Relaxed surfaces of AlCa2SbO6 (R-3)

Miller indices refer to the conventional cell with roughly a = 5.4 Å, c = 13.2 Å. A slab's termination, or an adsorbate's site, needn't be the most stable one. Unless it was free, the lattice is the bulk crystal's, which may come from another functional.

A (01-12) slab (3 Al, 6 Ca, 18 O and 3 Sb atoms), relaxed in r2SCAN with the first 10 atoms held:
30
Lattice="5.3657 0 0 0 5.4071 0 0 0 24.8342" pbc="T T F"
O 3.859 1.19 11.319
O 1.218 1.56 11.321
Sb 0.042 0 11.58
Al 2.724 2.704 11.58
O 4.231 3.847 11.839
O 1.59 4.217 11.842
Ca 2.732 0 13.494
O 0.065 0.37 13.516
O 2.743 2.334 13.453
Ca 0.076 2.704 13.475
O 1.145 3.9 7.534
O 3.883 4.258 7.541
Sb 2.682 2.754 7.8
Al 0.007 5.339 7.865
O 1.42 1.226 7.973
O 4.145 1.429 7.97
Ca 2.707 0.029 9.585
Ca 0.005 2.676 9.602
O 0.048 5.049 9.65
O 2.729 3.062 9.712
O 3.909 4.295 15.142
O 1.181 3.845 15.156
Al 0.119 0.018 15.45
Sb 2.782 2.69 15.394
O 1.678 1.066 15.622
O 4.392 1.589 15.629
Ca 0.242 2.886 17.145
Ca 3.044 5.337 17.137
O 2.692 3.003 17.344
O 5.327 5.105 17.286

A (01-15) slab (5 Al, 10 Ca, 30 O and 5 Sb atoms), relaxed in r2SCAN with the first 17 atoms held:
50
Lattice="5.4071 0 0 2.7036 8.9418 0 0 0 26.3259" pbc="T T F"
O 6.921 7.304 11.114
Sb 2.704 8.817 11.537
O 1.19 1.388 11.96
Ca 2.704 5.568 12.123
O 5.038 5.575 12.081
O 3.847 0.829 12.272
Al 2.704 2.302 12.679
O 1.56 3.776 13.087
Ca 5.407 7.979 13.236
O 3.073 7.972 13.278
O 4.217 3.217 13.399
Sb 5.407 4.73 13.822
O 6.597 6.242 14.245
O 2.334 1.488 14.366
Ca 5.407 1.481 14.408
O 3.847 5.684 14.557
Al 2.704 7.157 14.965
O 0.668 0.13 7.642
O 2.394 4.887 7.584
Ca 5.532 4.999 7.784
Al 5.523 1.547 8.419
O 4.396 2.944 8.361
Ca 2.711 7.126 8.579
O 5.8 7.052 8.639
O 1.597 2.363 8.938
Ca 2.624 0.241 9.111
Sb 2.785 3.896 9.206
O 4.011 5.389 9.653
O 4.844 0.792 9.883
O 6.626 4.861 10.049
Al 5.472 6.374 10.335
O 4.224 7.858 10.723
Ca 5.43 3.129 10.965
O 3.139 3.243 11.053
Ca 2.72 3.791 15.261
O 6.91 8.589 15.425
O 5.835 3.971 15.597
O 4.12 8.099 15.739
Sb 2.672 0.685 16.224
Ca 5.438 6.443 16.501
O 3.891 2.246 16.564
O 2.344 6.261 16.704
O 0.975 1.556 16.884
Al 5.446 3.124 17.121
O 4.435 4.581 17.805
Ca 2.629 8.509 17.777
O 5.732 8.582 17.809
O 1.497 3.81 18.155
Sb 2.716 5.218 18.3
O 2.805 6.677 19.415

A (11-23) slab (10 Al, 20 Ca, 60 O and 10 Sb atoms), relaxed in r2SCAN with the first 38 atoms held:
100
Lattice="5.3657 0 0 0.0832 17.9207 0 0 0 26.5113" pbc="T T F"
O 3.942 2.092 11.209
O 1.301 11.052 11.209
O 1.217 1.756 11.364
O 2.789 6.842 11.403
O 3.942 10.717 11.364
O 0.148 15.802 11.403
Ca 0.09 6.498 11.541
Ca 2.815 15.459 11.541
Sb 2.766 0.79 12.107
Sb 0.125 9.751 12.107
Ca 2.801 4.043 12.672
Ca 0.159 13.003 12.672
O 0.102 3.699 12.81
O 1.674 8.785 12.849
O 2.826 12.66 12.81
O 4.398 17.745 12.849
O 4.314 8.449 13.004
O 1.673 17.41 13.004
Al 2.808 7.304 13.256
Al 0.166 16.264 13.256
O 1.301 6.158 13.507
O 4.026 15.118 13.507
O 2.789 1.948 13.701
O 3.942 5.822 13.662
O 0.148 10.908 13.701
O 1.301 14.783 13.662
Ca 0.09 1.604 13.839
Ca 2.815 10.564 13.839
Sb 0.125 4.856 14.405
Sb 2.849 13.817 14.405
Ca 0.159 8.109 14.97
Ca 2.884 17.069 14.97
O 1.674 3.89 15.147
O 2.826 7.765 15.108
O 4.398 12.851 15.147
O 0.185 16.726 15.108
O 4.314 3.555 15.302
O 1.673 12.515 15.302
Sb 0.084 1.273 7.427
O 0.952 9.383 8.1
O 4.785 9.509 8.054
O 1.713 0.589 8.209
O 2.875 4.515 8.23
O 0.256 13.482 8.203
Ca 5.223 4.858 8.28
Ca 2.654 13.647 8.33
O 4.216 0.183 8.41
O 0.077 2.673 8.837
O 3.94 7 8.842
Al 2.812 17.068 8.842
Al 5.393 8.011 8.891
O 1.314 16.028 8.92
O 1.125 6.598 9.038
O 3.826 15.545 9.076
Ca 5.327 11.449 9.19
O 2.901 11.646 9.18
Ca 2.652 2.515 9.313
Sb 0.122 14.676 9.727
Sb 2.743 5.737 9.761
Ca 2.655 9.431 9.885
Ca 0.149 17.852 10.417
O 4.34 4.691 10.504
O 0.203 8.586 10.544
O 1.576 4.328 10.632
O 1.684 13.713 10.557
O 2.862 17.564 10.558
O 4.324 13.397 10.718
Al 2.824 12.222 10.934
Al 0.076 3.25 11.031
Al 0.173 11.358 15.48
Al 2.791 2.385 15.577
O 1.291 1.21 15.793
O 4.039 10.279 15.88
O 3.931 0.894 15.954
O 0.047 6.021 15.967
O 1.276 9.917 16.007
O 2.837 14.964 15.953
Ca 0.184 14.676 16.094
Ca 2.96 5.176 16.627
Sb 2.873 8.87 16.751
Sb 0.211 17.852 16.784
Ca 2.963 12.093 17.198
O 2.715 2.961 17.331
Ca 0.288 3.158 17.322
O 1.873 16.983 17.435
O 4.491 8.01 17.474
Al 0.223 6.596 17.621
O 4.385 16.5 17.591
O 1.675 7.607 17.669
O 0.172 11.934 17.674
Al 2.886 15.46 17.669
O 1.399 14.424 18.101
Ca 2.961 0.96 18.182
Ca 0.392 9.749 18.231
O 5.36 1.125 18.309
O 2.74 10.093 18.282
O 3.902 14.018 18.302
O 4.664 5.224 18.411
O 0.83 5.098 18.457
Sb 0.165 13.334 19.084
